Relaxed surfaces of BaTi3O7 (C2/m)

Miller indices refer to the conventional cell with roughly a = 13.7 Å, b = 5.8 Å, c = 7.0 Å, beta = 107.6°. A slab's termination, or an adsorbate's site, needn't be the most stable one. Unless it was free, the lattice is the bulk crystal's, which may come from another functional.

A (40-1) slab (8 Ba, 56 O and 24 Ti atoms), relaxed in r2SCAN:
88
Lattice="5.8146 0 0 2.9073 13.6454 0 0 0 29.2385" pbc="T T F"
O 7.598 12.669 8.045
O 5.76 9.688 8.196
O 2.826 10.044 8.391
O 4.292 7.398 8.808
O 7.243 7.369 8.804
O 2.872 4.895 9.13
Ti 4.351 9.227 9.232
Ti 2.606 11.789 9.23
Ba 5.78 5.227 9.308
Ti 7.141 9.136 9.267
O 1.37 2.397 9.612
O 4.347 2.353 9.59
Ba 5.726 13.536 9.571
Ti 2.893 6.87 9.911
Ti 2.867 3.335 9.961
O 2.981 13.556 10.213
O 4.37 11.148 10.254
O 7.129 11.18 10.354
O 2.844 8.604 10.518
O 5.752 8.971 10.659
Ti 5.738 1.629 10.765
O 1.551 6.164 11.307
O 4.126 6.167 11.311
Ti 5.57 10.654 11.626
O 5.762 3.439 11.772
O 2.86 3.765 11.802
O 4.347 1.259 12.106
O 1.388 1.298 12.162
O 5.722 12.491 12.281
Ti 2.818 5.767 12.537
Ba 2.819 12.447 12.747
O 4.277 9.937 12.806
O 7.221 9.876 12.841
Ti 1.383 3.103 13.045
Ti 4.35 3.185 13.103
Ba 5.726 7.448 13.065
Ti 2.859 0.466 13.27
O 2.844 7.379 13.518
O 1.431 4.84 13.799
O 4.261 4.871 13.779
Ti 2.762 9.251 13.762
O 2.879 2.377 13.974
O 5.794 2.738 14.28
O 4.158 0.007 14.597
O 4.564 13.638 14.641
O 2.928 10.908 14.959
O 5.843 11.269 15.264
O 7.291 8.806 15.439
Ti 5.96 4.395 15.476
O 4.461 8.775 15.46
O 5.878 6.266 15.72
Ti 5.863 13.18 15.969
Ti 4.372 10.46 16.135
Ba 2.996 6.197 16.173
Ti 7.339 10.542 16.194
O 4.445 3.709 16.433
O 1.501 3.769 16.398
Ba 5.903 1.198 16.492
Ti 5.904 7.879 16.701
O 3 1.154 16.957
O 7.334 12.348 17.077
O 4.375 12.386 17.133
O 5.862 9.88 17.436
O 2.96 10.207 17.466
Ti 3.152 2.991 17.613
O 4.596 7.478 17.927
O 7.171 7.482 17.931
Ti 2.984 12.017 18.473
O 2.97 4.674 18.58
O 5.878 5.041 18.721
O 1.593 2.466 18.885
O 5.741 0.089 19.026
O 4.352 2.497 18.985
Ti 5.829 6.775 19.328
Ti 5.855 10.31 19.278
O 7.352 11.248 19.626
O 4.375 11.292 19.648
Ba 2.996 0.11 19.667
Ba 2.942 8.419 19.931
Ti 6.116 1.856 20.009
Ti 4.371 4.419 20.006
Ti 1.581 4.51 19.971
O 5.85 8.75 20.109
O 4.43 6.247 20.431
O 1.479 6.276 20.434
O 5.896 3.602 20.847
O 2.962 3.957 21.043
O 1.123 0.977 21.193

A (40-1) slab (8 Ba, 56 O and 24 Ti atoms), relaxed in r2SCAN with the first 35 atoms held:
88
Lattice="5.8146 0 0 2.9073 13.6454 0 0 0 28.8172" pbc="T T F"
O 5.815 0.107 11.929
Ti 5.815 6.966 12.165
Ba 2.907 0.113 12.365
Ti 1.448 4.39 12.518
Ti 4.367 4.39 12.518
O 4.361 11.213 12.518
O 7.268 11.213 12.518
Ba 2.907 8.667 12.672
Ti 5.815 1.815 12.871
O 5.815 8.674 13.107
O 1.469 6.198 13.336
O 4.346 6.198 13.336
Ti 5.815 10.509 13.52
O 5.815 3.664 13.554
O 2.907 4.069 13.777
O 1.257 1.305 14.198
O 4.558 1.305 14.198
O 5.815 12.187 14.619
O 2.907 12.592 14.841
Ti 2.907 5.746 14.876
O 4.376 10.058 15.059
O 7.253 10.058 15.059
O 2.907 7.582 15.289
Ti 5.815 0.795 15.525
Ba 5.815 7.588 15.724
O 1.454 5.043 15.878
O 4.361 5.043 15.878
Ti 4.355 11.865 15.878
Ti 7.274 11.865 15.878
Ba 2.907 2.497 16.031
Ti 2.907 9.29 16.231
O 5.815 2.503 16.467
O 1.469 0.028 16.696
O 4.346 0.028 16.696
Ti 5.815 4.339 16.879
O 2.907 11.195 7.823
O 5.815 11.57 7.97
O 4.383 8.83 8.384
O 7.246 8.83 8.384
O 5.815 6.335 8.606
Ba 2.907 6.679 8.845
Ti 4.289 10.567 8.858
Ti 7.34 10.567 8.858
O 1.476 3.774 9.042
O 4.339 3.774 9.042
Ti 5.815 13.053 9.126
O 2.907 1.268 9.265
Ti 5.815 4.764 9.406
Ba 5.815 1.294 9.498
Ti 5.815 8.248 9.59
O 4.358 12.577 10.009
O 7.271 12.577 10.009
O 5.815 10.033 10.097
Ti 2.907 3.094 10.177
O 2.907 10.396 10.248
O 4.549 7.499 10.838
O 7.08 7.499 10.838
O 2.907 4.736 11.197
O 5.815 5.08 11.288
O 1.463 2.559 11.548
O 4.352 2.559 11.548
Ti 2.907 11.882 11.59
O 2.907 11.244 17.039
O 5.815 11.531 17.077
O 4.194 8.891 17.434
O 7.435 8.891 17.434
O 5.815 6.022 17.909
O 2.907 6.358 18.052
Ti 5.815 13.322 18.231
O 1.411 3.872 18.302
O 4.404 3.872 18.302
O 2.907 1.384 18.579
Ti 2.907 7.997 18.802
Ti 2.907 11.619 18.963
Ba 5.815 1.58 19.197
Ti 1.393 5.641 19.301
Ti 4.422 5.641 19.301
O 4.406 12.583 19.269
O 7.223 12.583 19.269
Ba 5.815 9.546 19.629
O 2.907 10.071 19.723
Ti 2.907 3.092 19.83
O 4.33 7.506 19.842
O 7.299 7.506 19.842
O 2.907 4.973 20.266
O 5.815 5.232 20.376
O 1.634 2.441 20.831
O 4.181 2.441 20.831

A (21-1) slab (12 Ba, 84 O and 36 Ti atoms), relaxed in r2SCAN with the first 44 atoms held:
132
Lattice="9.1197 0 0 -1.4798 14.5017 0 0 0 26.1879" pbc="T T F"
Ti 2.755 3.442 11.944
O 3.019 7.673 11.95
Ba 7.509 12.492 11.931
O 7.241 3.277 11.957
O -0.059 6.64 12
O 3.953 14.31 11.974
Ti 3.637 0.486 12.082
Ti 6.432 1.505 12.071
O 4.545 2.251 12.093
O 0.983 4.114 12.086
O 6.541 5.977 12.08
Ti 4.654 6.722 12.101
Ti 7.449 7.741 12.09
O -0.736 9.491 12.072
O 4.803 11.365 12.086
O 1.222 13.238 12.101
O 8.067 0.554 12.223
O 2.025 1.587 12.172
Ti 8.331 4.786 12.228
O 3.845 4.951 12.216
O 5.653 8.419 12.198
Ba 2.098 10.237 12.241
Ba 1.835 6.218 13.947
O 3.387 0.366 14.016
O 6.465 1.399 13.965
O 7.399 8.036 13.99
O 0.088 11.504 13.972
Ti 4.721 11.669 13.96
Ti 8.1 0.448 14.117
Ti 1.776 1.467 14.106
O 2.71 3.217 14.087
O 8.249 5.09 14.102
O 4.668 6.964 14.116
Ti 5.603 8.714 14.098
Ti -0.721 9.732 14.087
O 6.511 10.478 14.108
O 2.949 12.341 14.102
O -0.612 14.204 14.095
O -0.021 2.144 14.214
O 0.914 8.782 14.238
O 3.991 9.815 14.187
Ti 1.178 13.013 14.243
O 5.811 13.178 14.231
Ba 5.544 3.963 14.257
O 0.716 4.601 7.213
O 7.506 12.778 7.362
O 6.745 5.743 7.676
O 3.233 4.425 7.819
O 1.8 1.384 7.895
O 4.817 2.174 8.025
Ti 1.996 5.808 7.99
O 2.92 7.472 7.985
Ba 1.983 10.41 7.985
O 8.22 0.506 8.122
Ti 8.241 4.921 8.096
Ba 6.11 8.159 8.093
O 4.989 11.312 8.107
Ti 5.839 12.908 8.12
Ti -0.512 14.134 8.07
O 4.329 14.108 8.134
O 0.146 6.709 8.226
O -0.597 9.675 8.209
O 1.023 13.034 8.165
Ti 6.64 1.489 8.286
Ti 3.109 2.632 8.302
O 7.47 3.116 8.296
Ba 5.507 4.38 9.81
O 1.992 6 9.861
O 3.781 9.529 9.853
Ti -0.652 9.713 9.925
O -0.509 13.97 9.896
O 8.403 5.019 10.034
Ti 0.224 6.812 10.041
Ti 3.041 7.748 9.976
O 3.06 12.263 9.998
O 5.663 12.92 9.99
Ti 1.155 12.988 10.032
Ti 3.922 13.914 10.032
O 6.436 1.288 10.088
O 2.831 3.09 10.093
O 1.152 8.543 10.078
O 6.63 10.386 10.12
O 3.677 0.201 10.151
Ba 0.169 2.088 10.243
O 4.666 6.854 10.159
O 7.688 7.878 10.156
Ti 4.946 10.99 10.175
O 0.456 11.268 10.256
O 3.476 5.187 15.932
Ba 3.764 14.367 15.945
O 1.736 1.752 16.037
Ti 8.106 5.465 16.013
O 5.364 8.576 16.032
O -0.734 9.601 16.029
O 8.095 0.666 16.1
O 6.422 6.068 16.068
O 2.78 7.912 16.11
Ti 3.708 9.643 16.147
O 1.101 13.364 16.095
Ti 0.011 2.541 16.156
Ti 2.777 3.467 16.156
O 7.389 3.535 16.198
O 0.873 4.192 16.19
Ti 0.892 8.707 16.211
O 4.649 11.436 16.154
O 4.441 2.485 16.292
Ti 4.585 6.741 16.263
O 0.151 6.926 16.335
O 1.94 10.454 16.327
Ba 7.546 12.074 16.378
Ti 7.891 0.464 17.902
O 5.582 13.339 17.891
Ti 0.824 13.823 17.886
O 2.91 3.421 18.022
O 4.53 6.78 17.979
O 3.787 9.746 17.962
O 6.312 1.448 18.066
Ti 4.445 2.321 18.117
O 8.723 2.347 18.054
Ti 7.213 3.547 18.068
O 8.063 5.143 18.081
Ba 6.943 8.296 18.094
Ti 4.811 11.534 18.092
Ba 1.95 6.045 18.203
O 1.012 8.983 18.203
Ti 1.936 10.647 18.197
O -0.884 14.281 18.163
O 3.612 0.569 18.293
O 0.699 12.03 18.369
O 6.307 10.711 18.511
O 5.546 3.677 18.826
O 3.216 11.854 18.975

A (100) slab (4 Ba, 28 O and 12 Ti atoms), relaxed in r2SCAN with the first 17 atoms held:
44
Lattice="5.8146 0 0 0 7.0255 0 0 0 28.4651" pbc="T T F"
O 1.651 2.892 11.86
O 4.164 2.892 11.86
Ti 1.459 6.404 11.86
Ti 4.355 6.404 11.86
O 2.907 5.271 12.422
Ti 2.907 1.809 12.781
O 0 5.52 12.811
O 1.439 0.575 13.443
O 4.376 0.575 13.443
Ba 0 3.062 14.04
O 2.907 2.859 14.425
Ti 0 6.468 14.579
O 1.454 5.371 15.122
O 4.361 5.371 15.122
Ti 2.907 4.274 15.665
O 0 0.857 15.819
Ba 2.907 0.654 16.205
O 0 4.876 7.966
O 1.368 0.432 8.538
O 4.447 0.432 8.538
Ti 0 6.138 9.052
Ti 2.907 0.953 9.22
Ba 0 2.766 9.434
O 2.907 2.771 9.37
O 1.448 5.21 10.32
O 4.367 5.21 10.32
Ti 2.907 3.981 10.895
O 0 0.272 10.985
O 2.907 0.543 11.138
O 1.454 3.117 16.79
O 4.361 3.117 16.79
Ti 0 2.029 17.369
O 2.907 5.127 17.494
O 0 5.313 17.6
O 1.275 0.87 18.325
O 4.54 0.87 18.325
Ti 1.521 4.245 18.568
Ti 4.294 4.245 18.568
Ti 0 6.571 18.816
O 0 3.169 19.042
O 2.907 3.32 19.396
O 1.363 5.653 19.797
O 4.452 5.653 19.797
Ba 2.907 0.732 20.189

A (31-1) slab (6 Ba, 42 O and 18 Ti atoms), relaxed in r2SCAN with the first 26 atoms held:
66
Lattice="8.6959 0 0 -2.0621 8.8835 0 0 0 25.7756" pbc="T T F"
O -1.448 8.135 10.974
O 7.761 1.66 11.351
Ti 6.024 2.376 11.446
O 6.292 4.257 11.424
Ti 6.56 6.138 11.402
O 4.823 6.854 11.497
O 5.336 0.379 11.874
Ti 2.99 7.259 12.03
O 4.157 2.692 12.108
Ti 3.459 0.876 12.283
O 1.137 7.855 12.34
O 2.496 5.466 12.404
O 1.596 1.403 12.718
Ba 0.211 3.99 12.731
O -1.432 6.386 13.149
O 6.298 2.485 13.581
Ba 5.621 8.782 13.568
O 3.336 7.306 13.895
Ti 4.435 3.013 14.015
O 4.695 4.917 13.959
O 3.737 1.196 14.19
Ti 2.842 5.513 14.269
O 2.558 3.509 14.425
O 1.009 5.918 14.801
Ti 1.87 1.512 14.852
O -0.46 8.514 14.875
O 2.309 8.803 7.876
O 3.759 6.464 7.951
O 2.821 2.592 8.116
O -0.703 3.75 8.344
Ti 2.125 6.846 8.279
O 1.411 5.073 8.395
Ti 1.01 3.07 8.674
O 0.063 7.274 8.679
Ti 3.834 1.3 8.853
Ti -0.67 5.5 8.897
O 0.467 1.302 8.985
Ba 5.07 8.43 9.072
O 6.348 6.005 9.33
O 5.281 2.082 9.676
Ba 3.823 4.588 10.034
O 2.282 7.131 10.125
O 2.804 0.682 10.359
O 1.352 3.105 10.458
Ti 0.337 7.567 10.581
O -0.213 5.759 10.718
Ti 0.813 1.284 10.868
O 0.096 2.262 14.805
Ti -0.672 6.645 14.952
O 7.332 4.606 15.328
Ti 7.092 2.743 15.538
O 6.129 6.915 15.681
O 5.133 3.198 15.818
O 6.648 0.787 15.893
Ti 5.234 5.106 15.978
O 3.459 5.604 16.133
O 2.269 1.718 16.511
Ba 2.097 8.53 16.452
Ba 1.137 4.113 16.947
O -0.258 6.685 16.985
O 7.601 2.69 17.339
Ti 6.717 6.983 17.453
Ti 7.057 0.903 17.688
O 5.791 5.447 17.721
O 6.274 8.532 18.235
O 5.534 0.557 18.368
